Relaxed point defects in Zn5I2O12 (Pn-3)

Each is one defect in a periodic cell, named by the atoms that it adds and removes. Nearby atoms may have rearranged, and its site needn't be the most stable one. Unless it was free, the lattice is the bulk crystal's, which may come from another functional.

Zn in place of one O atom (I8O47Zn21, charge +4), loosely relaxed in r2SCAN:
76
Lattice="7.5147 7.5147 0 7.5147 0 -7.5147 0 7.5147 -7.5147" pbc="T T T"
Zn 9.529 9.389 -13.644
O 8.379 7.798 -13.148
Zn 13.349 13.203 -13.052
O 10.561 11.081 -12.932
O 6.023 7.359 -11.904
O 7.098 9.635 -11.675
O 12.105 9.458 -11.56
O 12.948 11.996 -11.489
I 7.745 7.911 -11.328
I 11.378 11.136 -11.248
O 8.333 6.152 -11.112
Zn 11.369 7.465 -11.079
O 9.502 8.61 -10.953
O 10.301 12.609 -10.983
O 7.339 8.126 -9.526
O 11.212 10.583 -9.482
Zn 9.364 5.573 -9.388
O 6.826 3.374 -9.317
O 4.399 7.955 -9.343
Zn 5.82 9.42 -9.272
Zn 9.332 13.367 -9.345
O 11.854 7.776 -9.171
O 7.17 10.978 -9.241
Zn 13.079 9.33 -9.097
Zn 9.409 9.371 -9.104
O 3.507 5.647 -8.245
O 7.885 5.47 -8.117
O 2.04 7.789 -8.066
O 9.552 7.778 -7.952
O 9.107 3.051 -7.781
O 10.715 5.577 -7.779
O 8.086 13.068 -7.776
I 3.846 7.374 -7.657
O 9.204 10.691 -7.655
I 7.329 3.795 -7.532
Zn 7.624 7.437 -7.454
I 11.314 7.35 -7.419
I 7.454 11.318 -7.422
Zn 3.605 3.728 -7.28
O 6.875 9.504 -7.198
O 6.812 1.995 -7.149
O 5.589 4.285 -7.065
O 13.107 6.943 -7.066
O 5.631 7.157 -7.096
O 11.655 9.148 -6.998
O 5.68 11.774 -7.025
O 3.942 9.162 -6.943
O 3.459 6.806 -5.86
O 7.891 4.188 -5.778
Zn 5.668 9.015 -5.698
Zn 5.6 1.811 -5.557
Zn 9.481 5.444 -5.585
Zn 5.384 5.734 -5.646
O 10.991 6.82 -5.604
O 7.714 11.919 -5.589
Zn 1.755 5.756 -5.466
O 8.107 6.938 -5.514
O 3.013 4.183 -5.388
O 7.361 9.27 -4.472
O 4.091 2.056 -4.27
O 5.363 4.318 -4.289
O 5.796 7.216 -4.313
Zn 3.805 0.161 -3.796
I 7.603 7.544 -3.827
I 3.681 3.778 -3.693
Zn 7.184 4.055 -3.676
Zn 7.517 11.116 -3.741
O 9.393 7.827 -3.276
O 3.37 5.552 -3.136
O 7.772 5.822 -3.113
O 1.924 3.422 -3.021
O 7.223 8.202 -2.059
O 4.334 3.257 -2.009
Zn 1.64 1.79 -1.877
Zn 3.895 3.73 -0.164
Zn 7.422 7.476 -0.107

Zn in place of one O atom (I8O47Zn21, charge +3, atomic moments summing to 0.9 μB), loosely relaxed in r2SCAN:
76
Lattice="7.5147 7.5147 0 7.5147 0 -7.5147 0 7.5147 -7.5147" pbc="T T T"
Zn 9.523 9.458 -13.593
O 8.399 7.828 -13.123
O 10.608 11.201 -13.068
Zn 13.273 13.171 -13.052
O 6.016 7.321 -11.923
O 12.059 9.4 -11.582
O 7.047 9.612 -11.64
O 12.935 11.88 -11.54
Zn 3.8 7.525 -11.266
I 7.728 7.902 -11.311
I 11.295 11.126 -11.235
O 8.319 6.136 -11.111
Zn 11.364 7.479 -11.105
O 10.497 12.887 -11.009
O 9.466 8.607 -10.893
O 7.246 8.048 -9.529
Zn 9.366 5.518 -9.423
Zn 9.363 13.371 -9.364
O 6.871 3.395 -9.303
O 4.383 7.96 -9.316
Zn 5.8 9.433 -9.281
O 11.39 10.589 -9.324
O 7.13 10.99 -9.261
O 11.847 7.807 -9.185
Zn 13.086 9.365 -9.164
Zn 9.622 9.414 -9.091
O 3.516 5.649 -8.221
O 7.932 5.467 -8.074
O 2.024 7.768 -8.083
O 10.759 5.61 -7.9
O 9.557 7.82 -7.945
O 9.105 3.031 -7.777
O 8.081 13.076 -7.811
O 9.204 10.727 -7.694
I 3.832 7.377 -7.635
Zn 3.85 11.256 -7.609
I 7.341 3.792 -7.509
Zn 7.624 7.468 -7.491
I 7.452 11.328 -7.451
I 11.319 7.348 -7.445
Zn 3.652 3.721 -7.307
O 6.859 9.52 -7.204
O 6.791 2.003 -7.14
O 5.622 4.334 -7.061
O 13.115 6.953 -7.079
O 5.622 7.189 -7.063
O 5.683 11.792 -7.051
O 3.898 9.149 -6.915
O 11.631 9.126 -6.939
O 3.45 6.773 -5.84
O 7.921 4.143 -5.746
O 11.013 6.786 -5.651
Zn 5.644 9.041 -5.692
Zn 5.356 5.731 -5.632
O 7.723 11.92 -5.612
Zn 5.574 1.733 -5.534
Zn 9.476 5.466 -5.493
O 8.112 6.952 -5.529
O 3.011 4.11 -5.406
Zn 1.762 5.721 -5.447
O 7.321 9.267 -4.481
O 5.354 4.275 -4.304
O 5.81 7.158 -4.284
O 4.085 1.994 -4.196
I 7.6 7.547 -3.836
Zn 7.453 11.132 -3.755
I 3.676 3.742 -3.697
Zn 7.175 4.046 -3.68
O 9.373 7.9 -3.306
O 3.364 5.545 -3.208
O 7.827 5.813 -3.147
O 1.895 3.45 -3.022
O 7.202 8.196 -2.068
O 4.298 3.273 -1.982
Zn 1.616 1.804 -1.876
Zn 7.43 7.488 -0.098

Zn in place of one I atom (I7O48Zn21, charge -5), loosely relaxed in r2SCAN:
76
Lattice="7.5147 7.5147 0 7.5147 0 -7.5147 0 7.5147 -7.5147" pbc="T T T"
O 11.045 11.843 -13.268
O 7.977 7.065 -13.042
Zn 12.723 12.986 -12.998
O 7.032 9.251 -11.782
O 13.259 11.51 -11.844
O 5.741 7.033 -11.691
O 11.848 9.288 -11.509
Zn 7.551 3.832 -11.296
I 7.516 7.515 -11.272
Zn 11.269 11.274 -11.273
Zn 7.475 11.206 -11.243
O 10.684 13.261 -11.051
O 9.287 8.006 -10.863
O 7.992 5.782 -10.755
O 9.282 11.041 -10.691
Zn 12.983 9.552 -9.825
Zn 9.545 12.721 -9.565
O 7.048 7.966 -9.503
Zn 9.824 9.557 -9.55
Zn 9.41 5.902 -9.368
O 7.024 3.345 -9.285
O 4.271 8.001 -9.256
O 11.504 10.699 -9.283
O 6.942 10.915 -9.255
O 11.837 7.903 -9.229
Zn 5.665 9.413 -9.127
O 10.912 5.771 -8.095
O 9.51 7.937 -8.13
O 9.248 3.239 -7.998
O 7.968 5.527 -7.979
O 3.35 5.746 -8.019
O 1.986 7.979 -7.97
O 9.226 10.695 -7.897
O 8.138 13.032 -7.923
Zn 11.199 3.786 -7.56
Zn 3.83 3.729 -7.477
I 7.516 3.755 -7.514
I 3.756 7.512 -7.523
I 11.272 7.512 -7.517
Zn 7.578 7.57 -7.451
I 7.517 11.266 -7.511
O 5.525 7.042 -7.076
O 6.906 9.502 -7.093
O 5.807 11.829 -7.122
O 7.07 1.982 -7.047
O 5.783 4.264 -7.027
O 4.174 9.28 -7.034
O 13.033 7.075 -6.916
O 11.643 9.253 -6.947
Zn 1.843 5.618 -5.908
O 3.24 7.028 -5.79
O 10.704 7.127 -5.809
O 8.093 11.619 -5.767
Zn 5.62 1.631 -5.662
O 8.016 4.16 -5.744
Zn 5.875 5.664 -5.623
O 3.321 4.204 -5.54
O 7.937 6.891 -5.515
Zn 5.48 9.833 -5.472
Zn 9.564 5.477 -5.221
O 7.131 9.223 -4.336
O 4.187 1.984 -4.209
O 5.533 4.201 -4.194
O 5.767 6.945 -4.124
I 3.756 3.757 -3.762
Zn 3.781 7.479 -3.839
I 7.513 7.515 -3.758
Zn 3.726 0.038 -3.691
O 9.256 8.086 -3.399
O 1.979 3.318 -3.322
O 3.32 5.534 -3.319
O 7.88 5.806 -3.17
O 4.198 3.319 -1.984
O 7.084 8.131 -2
Zn 1.626 1.85 -1.902
Zn 7.45 7.455 -0.066

Zn in place of one I atom (I7O48Zn21, charge -4, atomic moments summing to 0.9 μB), loosely relaxed in r2SCAN:
76
Lattice="7.5147 7.5147 0 7.5147 0 -7.5147 0 7.5147 -7.5147" pbc="T T T"
O 11.04 11.839 -13.233
O 7.981 7.067 -13.04
Zn 12.742 13.019 -13.027
O 7.046 9.261 -11.776
O 13.21 11.517 -11.842
O 5.737 7.04 -11.704
O 11.848 9.308 -11.517
Zn 7.541 3.827 -11.29
I 7.512 7.517 -11.273
Zn 7.487 11.211 -11.25
Zn 11.27 11.274 -11.273
Zn 3.73 7.549 -11.196
O 10.683 13.239 -11.043
O 9.288 7.998 -10.852
O 7.978 5.775 -10.762
O 9.331 11.033 -10.693
Zn 13 9.519 -9.816
O 7.045 7.964 -9.505
Zn 9.806 9.523 -9.52
Zn 9.526 12.759 -9.543
Zn 9.408 5.887 -9.374
O 7.018 3.332 -9.288
O 4.269 7.995 -9.256
O 11.509 10.703 -9.317
O 6.975 10.908 -9.269
O 11.816 7.905 -9.242
Zn 5.666 9.414 -9.14
O 10.905 5.761 -8.068
O 9.509 7.932 -8.114
O 9.25 3.243 -7.991
O 7.965 5.524 -7.984
O 3.343 5.744 -8.015
O 1.991 7.98 -7.97
O 9.238 10.711 -7.897
O 8.128 13.03 -7.918
Zn 11.194 3.777 -7.555
Zn 3.833 3.738 -7.481
I 7.515 3.757 -7.514
I 3.76 7.513 -7.521
I 11.275 7.514 -7.52
Zn 7.566 7.561 -7.462
I 7.518 11.264 -7.512
O 5.525 7.04 -7.075
O 6.915 9.504 -7.097
O 5.796 11.814 -7.122
O 7.072 1.987 -7.041
O 5.78 4.26 -7.034
O 4.18 9.285 -7.038
O 11.649 9.264 -6.971
O 13.036 7.08 -6.931
Zn 1.844 5.616 -5.895
O 3.242 7.032 -5.789
O 10.727 7.125 -5.799
O 8.059 11.627 -5.754
Zn 5.621 1.646 -5.655
O 8.023 4.173 -5.742
Zn 5.866 5.663 -5.622
O 3.31 4.202 -5.538
O 7.937 6.905 -5.517
Zn 5.497 9.795 -5.494
Zn 9.545 5.51 -5.232
O 7.13 9.236 -4.32
O 4.187 1.985 -4.213
O 5.535 4.203 -4.199
O 5.763 6.959 -4.127
I 3.757 3.759 -3.759
Zn 3.777 7.481 -3.846
I 7.509 7.512 -3.76
O 9.256 8.069 -3.396
O 1.978 3.314 -3.319
O 3.317 5.532 -3.313
O 7.883 5.794 -3.185
O 4.208 3.318 -1.983
O 7.087 8.117 -2
Zn 1.637 1.852 -1.901
Zn 7.462 7.466 -0.056

I in place of one O atom (I9O47Zn20, charge +1), loosely relaxed in r2SCAN:
76
Lattice="7.5147 7.5147 0 7.5147 0 -7.5147 0 7.5147 -7.5147" pbc="T T T"
O 11.142 11.996 -13.173
Zn 12.962 13.061 -13.192
O 7.768 7.209 -12.981
I 8.875 9.965 -12.424
O 13.195 11.59 -11.697
O 5.659 6.625 -11.503
O 12.11 9.226 -11.522
O 6.389 9.024 -11.419
I 11.422 11.301 -11.262
I 7.296 7.4 -11.172
Zn 3.81 7.466 -11.223
O 8.245 5.809 -10.942
O 9.08 8.44 -10.927
O 10.908 13.039 -10.674
Zn 13.065 9.285 -9.661
O 6.912 3.29 -9.442
Zn 9.465 5.407 -9.401
O 6.98 7.718 -9.378
Zn 5.687 9.344 -9.424
O 11.55 10.667 -9.355
Zn 9.822 9.406 -9.284
O 7.052 10.787 -9.263
O 11.61 7.911 -9.243
O 4.125 8.126 -9.177
Zn 9.512 13.248 -9.247
O 7.881 5.507 -8.154
O 9.259 3.302 -8.137
O 9.311 10.929 -8.087
O 3.455 5.838 -7.896
O 1.921 7.954 -7.92
O 8.004 13.088 -7.911
O 10.66 5.794 -7.846
O 9.495 8.095 -7.844
I 7.464 3.741 -7.748
Zn 14.916 7.531 -7.552
Zn 3.778 3.831 -7.452
Zn 7.606 7.548 -7.465
I 7.55 11.293 -7.516
I 3.689 7.61 -7.384
I 11.254 7.569 -7.433
O 5.801 11.777 -7.156
O 6.992 2.035 -7.115
O 5.785 4.307 -7.131
O 12.995 7.023 -7.053
O 7.072 9.523 -7.087
O 11.74 9.324 -7.048
O 4.041 9.391 -6.903
O 5.491 7.298 -6.842
O 8.145 4.181 -5.971
Zn 9.555 5.633 -5.902
O 8.018 11.688 -5.75
Zn 5.911 5.677 -5.728
O 10.788 7.202 -5.675
Zn 5.681 9.227 -5.655
Zn 5.568 2.083 -5.625
O 3.128 7.17 -5.646
O 3.225 4.334 -5.525
Zn 1.717 5.751 -5.517
O 7.958 6.817 -5.541
O 5.527 4.029 -4.448
O 7.285 9.116 -4.39
O 3.902 2.006 -4.333
O 5.895 6.767 -4.075
Zn 7.595 11.084 -3.862
I 3.72 3.762 -3.821
Zn 3.958 7.383 -3.775
I 7.615 7.423 -3.74
Zn 7.196 4.037 -3.476
O 9.359 7.891 -3.263
O 1.969 3.425 -3.227
O 3.483 5.524 -3.212
O 8.123 5.687 -3.196
O 4.267 3.308 -2.065
O 7.059 7.953 -2.03
Zn 2.123 1.815 -1.91
Zn 3.854 3.799 -0.079

I in place of one O atom (I9O47Zn20, charge +3), loosely relaxed in r2SCAN:
76
Lattice="7.5147 7.5147 0 7.5147 0 -7.5147 0 7.5147 -7.5147" pbc="T T T"
Zn 7.51 7.448 -14.958
O 10.622 11.508 -13.188
Zn 12.989 13.201 -13.164
O 8.01 7.011 -13.025
I 9.61 9.94 -12.572
O 11.465 9.413 -11.907
O 7.135 9.271 -11.834
O 5.722 7.046 -11.705
O 13.072 11.776 -11.666
I 7.467 7.504 -11.297
O 9.281 8.097 -10.911
I 11.452 11.531 -10.821
O 7.929 5.792 -10.71
O 10.975 13.283 -10.576
O 7.137 8.066 -9.499
Zn 9.389 5.749 -9.358
O 7.107 3.38 -9.332
O 4.228 7.923 -9.318
O 11.778 8.067 -9.26
Zn 5.554 9.369 -9.295
Zn 9.356 13.478 -9.265
Zn 8.986 9.169 -9.245
Zn 13.324 9.316 -9.168
O 6.961 10.799 -9.245
O 12.03 10.92 -9.198
O 9.261 10.776 -8.175
O 10.979 5.72 -8.144
O 1.983 7.826 -8.056
O 9.503 7.762 -7.97
O 7.852 13.004 -8.018
O 9.265 3.156 -7.94
O 3.285 5.67 -7.889
O 8.111 5.475 -7.779
I 3.8 7.457 -7.562
I 7.512 3.706 -7.549
Zn 7.44 7.475 -7.478
I 11.318 7.456 -7.539
I 7.526 11.252 -7.485
Zn 11.146 11.134 -7.405
O 6.945 1.91 -7.221
O 5.551 6.959 -7.159
O 4.24 9.254 -7.158
O 13.084 7.015 -7.131
O 7.131 9.477 -7.054
O 5.801 4.144 -6.953
O 11.596 9.182 -6.902
O 5.745 11.602 -6.875
Zn 9.3 5.612 -5.781
O 10.941 6.775 -5.772
O 3.402 7.066 -5.756
O 8.12 11.672 -5.775
O 8.047 3.903 -5.686
Zn 5.403 5.662 -5.677
Zn 5.557 9.635 -5.676
Zn 5.643 2.035 -5.639
Zn 1.965 5.672 -5.623
O 7.979 7.08 -5.576
O 3.303 4.187 -5.531
O 4.245 2.026 -4.185
O 5.443 4.264 -4.25
O 6.912 9.311 -4.224
O 5.812 6.929 -4.133
Zn 11.229 7.637 -3.865
Zn 0.084 3.77 -3.817
I 7.534 7.568 -3.835
I 3.699 3.766 -3.741
Zn 3.915 7.481 -3.659
O 9.287 8.108 -3.483
Zn 7.123 4.196 -3.407
O 3.215 5.559 -3.383
O 8.18 5.788 -3.367
O 1.964 3.301 -3.279
O 4.229 3.368 -1.999
O 7.213 7.956 -2.021
Zn 1.755 1.816 -1.895
Zn 3.764 3.805 -0.114

I in place of one O atom (I9O47Zn20, charge +5), loosely relaxed in r2SCAN:
76
Lattice="7.5147 7.5147 0 7.5147 0 -7.5147 0 7.5147 -7.5147" pbc="T T T"
Zn 13.314 13.241 -13.22
O 7.984 6.976 -12.99
O 10.747 11.6 -13.018
I 9.039 9.962 -12.435
O 7.223 9.298 -11.906
O 11.695 9.551 -11.849
O 5.747 7.11 -11.688
O 13.212 11.879 -11.675
I 11.558 11.328 -11.273
I 7.49 7.427 -11.238
O 9.306 8.203 -10.972
O 10.726 12.902 -10.831
O 7.98 5.776 -10.657
O 7.181 8.144 -9.531
O 11.626 10.716 -9.549
O 6.921 3.397 -9.351
Zn 9.465 5.603 -9.323
O 4.302 7.782 -9.339
O 11.815 7.912 -9.295
Zn 5.49 9.38 -9.328
Zn 9.096 9.228 -9.201
Zn 13.195 9.31 -9.162
O 6.842 10.858 -9.195
Zn 9.409 13.087 -9.219
O 9.242 10.925 -8.251
O 10.979 5.679 -8.062
O 7.719 13.023 -8.057
O 9.255 3.216 -8.007
O 2.03 7.845 -8.037
O 9.531 7.78 -7.989
O 3.362 5.658 -7.908
O 8.036 5.483 -7.847
I 7.497 3.723 -7.638
I 3.806 7.451 -7.554
Zn 7.517 7.448 -7.496
I 11.335 7.445 -7.532
Zn 0.064 7.491 -7.484
Zn 11.205 11.194 -7.498
I 7.504 11.254 -7.47
O 4.274 9.275 -7.255
O 7.024 1.951 -7.151
O 13.114 7.031 -7.13
O 11.715 9.246 -7.106
O 7.296 9.456 -7.056
O 5.798 4.147 -6.956
O 5.576 7.058 -7.024
O 5.736 11.541 -6.83
O 10.901 6.938 -5.762
Zn 5.655 9.422 -5.841
O 8.079 11.763 -5.776
Zn 5.598 2.194 -5.681
O 8.085 3.98 -5.7
O 3.351 7.163 -5.743
O 3.229 4.061 -5.575
Zn 5.722 5.687 -5.62
Zn 2.03 5.672 -5.492
Zn 9.391 5.675 -5.525
O 7.828 6.895 -5.517
O 6.927 9.227 -4.323
O 4.285 1.988 -4.191
O 5.439 4.251 -4.245
O 5.834 6.828 -3.852
Zn 7.622 11.138 -3.859
I 3.669 3.72 -3.802
I 7.581 7.568 -3.768
Zn 11.262 7.566 -3.822
Zn 3.895 7.463 -3.696
O 9.339 8.097 -3.577
O 3.151 5.531 -3.467
O 1.947 3.249 -3.265
O 8.114 5.826 -3.201
Zn 6.439 4.931 -2.714
O 4.212 3.429 -2.039
O 7.315 8.154 -1.991
Zn 1.765 1.759 -1.893
Zn 3.781 3.771 -0.067

I in place of one O atom (I9O47Zn20, charge -1), loosely relaxed in r2SCAN:
76
Lattice="7.5147 7.5147 0 7.5147 0 -7.5147 0 7.5147 -7.5147" pbc="T T T"
O 7.981 6.972 -13.219
O 11.028 11.895 -13.135
Zn 12.813 13.116 -13.126
O 6.831 9.443 -11.68
I 8.674 10.247 -11.67
O 13.098 11.659 -11.675
O 5.746 6.83 -11.603
O 12.138 9.297 -11.549
I 7.578 7.24 -11.37
I 11.368 11.176 -11.253
O 8.172 5.485 -11.1
Zn 3.859 7.38 -11.143
O 10.902 12.937 -10.655
O 9.624 7.533 -10.404
Zn 5.71 9.312 -9.647
Zn 13.15 9.322 -9.606
Zn 9.502 5.803 -9.456
O 7.013 3.276 -9.443
O 11.687 10.711 -9.439
O 7.239 8.175 -9.315
Zn 9.072 9.108 -9.301
O 6.765 11.032 -9.293
Zn 9.474 12.937 -9.276
O 4.374 7.788 -9.135
O 11.948 7.82 -9.141
O 7.793 5.631 -8.376
O 9.168 10.956 -8.289
O 9.253 3.451 -8.072
O 7.768 13.114 -8.147
O 2.02 8.028 -7.939
I 7.448 3.891 -7.751
O 10.703 5.83 -7.825
O 3.208 5.748 -7.731
O 9.592 8.165 -7.657
Zn 11.224 11.218 -7.554
I 7.413 11.354 -7.564
Zn 7.479 0.076 -7.517
Zn 7.48 7.512 -7.514
I 3.744 7.555 -7.396
I 11.341 7.601 -7.405
O 5.672 4.307 -7.263
O 7.15 2.149 -7.076
O 7.07 9.593 -7.097
O 5.686 11.798 -7.062
O 4.118 9.331 -6.953
O 11.805 9.367 -7.004
O 13.084 7.093 -6.945
O 5.541 7.198 -6.756
O 7.832 4.574 -6.052
Zn 9.522 5.638 -5.886
O 8.044 11.715 -5.88
Zn 5.689 2.2 -5.684
Zn 1.947 5.616 -5.72
Zn 5.957 5.56 -5.68
Zn 5.688 9.242 -5.7
O 8.069 7.069 -5.555
O 10.916 7.103 -5.635
O 3.242 7.16 -5.626
O 3.214 4.086 -5.529
O 7.233 9.206 -4.367
O 5.474 4.128 -4.323
O 4.227 1.888 -4.218
O 5.966 6.792 -3.921
Zn 7.553 11.163 -3.922
I 3.694 3.619 -3.786
I 7.758 7.542 -3.777
Zn 3.862 7.461 -3.684
O 1.953 3.183 -3.362
O 8.176 5.782 -3.281
O 9.48 8.018 -3.346
O 3.531 5.358 -3.179
Zn 6.363 5.081 -2.809
O 4.157 3.108 -2.003
O 7.292 8.102 -2.024
Zn 1.82 1.892 -1.83
Zn 3.76 3.759 -0.064

I in place of one O atom (I9O47Zn20, charge +2, atomic moments summing to 0.9 μB), loosely relaxed in r2SCAN:
76
Lattice="7.5147 7.5147 0 7.5147 0 -7.5147 0 7.5147 -7.5147" pbc="T T T"
O 11.16 11.95 -13.166
Zn 12.998 13.056 -13.198
O 7.81 7.242 -12.972
I 8.865 10.062 -12.297
O 12.084 9.298 -11.573
O 13.185 11.637 -11.634
O 5.648 6.675 -11.547
O 6.457 9.061 -11.451
I 11.427 11.257 -11.319
I 7.295 7.406 -11.18
Zn 3.792 7.451 -11.235
O 8.224 5.812 -10.929
O 9.105 8.431 -10.892
O 10.831 12.963 -10.744
Zn 13.053 9.289 -9.626
Zn 5.685 9.333 -9.47
O 6.904 3.264 -9.388
Zn 9.463 5.373 -9.392
O 6.97 7.721 -9.391
O 11.469 10.651 -9.438
O 11.64 7.88 -9.282
Zn 9.735 9.42 -9.25
O 4.107 8.134 -9.208
O 7.098 10.736 -9.24
Zn 9.506 13.181 -9.238
O 9.27 3.307 -8.135
O 7.89 5.503 -8.13
O 9.332 10.931 -8.031
O 3.483 5.827 -7.938
O 1.919 7.925 -7.923
O 9.517 8.062 -7.861
O 7.98 13.065 -7.927
O 10.685 5.76 -7.841
I 7.481 3.74 -7.707
Zn 14.933 7.523 -7.555
Zn 7.617 7.535 -7.483
I 11.28 7.549 -7.47
I 7.558 11.28 -7.482
Zn 3.784 3.83 -7.449
I 3.694 7.598 -7.41
O 5.788 4.279 -7.103
O 13.017 7 -7.078
O 11.797 9.316 -7.123
O 5.796 11.736 -7.142
O 7.071 2.039 -7.029
O 7.148 9.509 -7.044
O 5.506 7.301 -6.874
O 4.04 9.376 -6.922
O 8.164 4.217 -5.932
Zn 9.566 5.663 -5.898
Zn 5.917 5.7 -5.734
O 3.161 7.141 -5.663
O 10.824 7.198 -5.701
Zn 5.698 9.177 -5.712
O 7.978 11.727 -5.718
Zn 5.56 2.088 -5.631
O 3.185 4.305 -5.535
Zn 1.723 5.752 -5.485
O 7.951 6.844 -5.533
O 5.502 4.07 -4.456
O 7.232 9.142 -4.368
O 3.933 2.006 -4.347
O 5.869 6.818 -4.081
I 3.7 3.757 -3.836
Zn 3.918 7.395 -3.774
Zn 7.586 11.078 -3.839
I 7.608 7.449 -3.74
Zn 7.013 4.199 -3.323
O 9.358 7.915 -3.303
O 1.963 3.394 -3.214
O 3.437 5.518 -3.244
O 8.106 5.721 -3.176
O 4.318 3.327 -2.098
O 7.069 7.981 -2.024
Zn 2.11 1.791 -1.899
Zn 3.878 3.773 -0.123

I in place of one O atom (I9O47Zn20, charge +4, atomic moments summing to 0.9 μB), loosely relaxed in r2SCAN:
76
Lattice="7.5147 7.5147 0 7.5147 0 -7.5147 0 7.5147 -7.5147" pbc="T T T"
Zn 13.099 13.208 -13.197
O 10.546 11.542 -13.098
O 8.035 6.95 -13.038
I 9.165 10.053 -12.544
O 7.239 9.238 -11.964
O 11.684 9.518 -11.757
O 5.77 7.073 -11.712
O 13.107 11.797 -11.714
I 7.528 7.437 -11.304
I 11.488 11.332 -11.031
O 9.309 8.11 -10.921
O 7.972 5.754 -10.7
O 10.895 13.089 -10.668
O 7.15 8.106 -9.565
Zn 5.512 9.382 -9.503
O 7.023 3.409 -9.418
Zn 9.458 5.659 -9.369
O 4.27 7.862 -9.288
O 11.787 7.987 -9.26
O 11.908 10.795 -9.324
Zn 9.026 9.195 -9.244
Zn 13.28 9.279 -9.193
O 6.899 10.816 -9.236
Zn 9.419 13.271 -9.222
O 9.25 10.85 -8.227
O 10.971 5.708 -8.099
O 2.001 7.81 -8.059
O 7.716 12.994 -8.118
O 9.237 3.179 -7.989
O 9.511 7.8 -7.937
O 8.089 5.489 -7.833
O 3.323 5.674 -7.831
I 7.476 3.73 -7.672
Zn 0.037 7.457 -7.45
I 3.796 7.479 -7.509
Zn 7.45 7.466 -7.542
I 11.321 7.459 -7.522
I 7.505 11.228 -7.491
Zn 11.178 11.164 -7.472
O 6.929 1.949 -7.26
O 13.104 7.024 -7.14
O 4.18 9.286 -7.134
O 5.802 4.215 -7.022
O 5.56 7.065 -7.02
O 7.213 9.452 -7.045
O 11.634 9.206 -6.938
O 5.731 11.562 -6.868
O 10.959 6.832 -5.752
Zn 5.59 9.547 -5.755
O 8.114 11.719 -5.807
Zn 5.628 2.061 -5.657
O 7.979 3.921 -5.713
Zn 9.356 5.666 -5.687
O 3.352 7.151 -5.711
O 3.261 4.032 -5.552
Zn 2.05 5.643 -5.551
Zn 5.719 5.685 -5.624
O 7.83 6.899 -5.561
O 6.959 9.252 -4.315
O 5.469 4.25 -4.244
O 4.362 1.976 -4.075
O 5.848 6.839 -3.866
Zn 7.622 11.217 -3.881
I 3.705 3.738 -3.775
Zn 11.278 7.529 -3.799
I 7.595 7.572 -3.809
Zn 3.888 7.51 -3.684
O 9.35 8.123 -3.613
O 3.19 5.543 -3.473
O 1.98 3.265 -3.255
O 8.149 5.829 -3.261
Zn 6.507 4.91 -2.726
O 4.274 3.496 -2.011
O 7.339 8.101 -2.012
Zn 1.747 1.756 -1.904
Zn 3.743 3.767 -0.066

I in place of one Zn atom (I9O48Zn19, charge +5), loosely relaxed in r2SCAN:
76
Lattice="7.5147 7.5147 0 7.5147 0 -7.5147 0 7.5147 -7.5147" pbc="T T T"
O 8.013 7.104 -13.233
O 10.889 11.724 -13.063
Zn 12.884 13.117 -13.104
O 5.756 7.046 -11.759
O 7.029 9.317 -11.723
O 11.716 9.484 -11.672
O 13.059 11.685 -11.687
Zn 3.76 7.513 -11.268
Zn 7.514 11.271 -11.27
I 11.273 11.274 -11.267
I 7.439 7.576 -11.204
O 8.055 5.791 -11.032
O 10.84 13.054 -10.853
O 9.21 8.022 -10.798
O 9.483 10.862 -10.845
Zn 13.123 9.433 -9.647
Zn 9.41 5.61 -9.479
O 6.907 7.925 -9.473
O 11.665 10.82 -9.48
Zn 5.555 9.412 -9.412
Zn 9.458 9.481 -9.408
Zn 9.433 12.9 -9.422
O 7.036 3.283 -9.268
O 11.732 7.991 -9.319
O 3.999 8.059 -9.237
O 6.994 10.82 -9.212
O 7.936 5.556 -8.108
O 9.233 11.036 -8.067
O 9.315 3.299 -8.002
O 3.269 5.76 -7.98
O 10.803 5.816 -8.015
O 7.932 13.243 -8.008
O 1.796 8.017 -7.92
O 9.484 8.122 -7.929
I 7.577 3.821 -7.584
I 11.216 7.585 -7.574
I 7.515 0.002 -7.514
Zn 3.757 3.758 -7.513
I 3.816 7.444 -7.454
Zn 7.519 7.513 -7.513
I 7.452 11.207 -7.443
O 5.549 6.912 -7.095
O 13.236 7.011 -7.106
O 11.768 9.269 -7.054
O 7.101 1.789 -7.014
O 5.796 3.996 -6.963
O 4.226 9.214 -7.013
O 5.715 11.731 -7.027
O 7.094 9.471 -6.922
O 8.034 4.212 -5.815
O 11.033 6.972 -5.791
O 7.992 11.745 -5.759
O 3.298 7.035 -5.711
Zn 5.597 2.134 -5.605
O 3.357 4.206 -5.55
Zn 5.579 5.548 -5.62
Zn 9.478 5.616 -5.614
O 8.123 7.1 -5.551
Zn 5.622 9.413 -5.551
Zn 1.903 5.596 -5.375
O 4.18 1.973 -4.182
O 5.545 4.158 -4.192
O 5.818 7.005 -4.228
O 6.974 9.235 -3.996
I 3.753 3.753 -3.764
Zn 3.756 7.515 -3.757
I 7.589 7.45 -3.821
Zn 7.513 11.27 -3.756
O 3.315 5.544 -3.358
O 1.968 3.345 -3.335
O 7.995 5.71 -3.297
O 9.273 7.979 -3.267
O 4.144 3.303 -1.97
Zn 2.143 1.909 -1.923
O 7.018 7.929 -1.793
Zn 3.759 3.756 -0.002
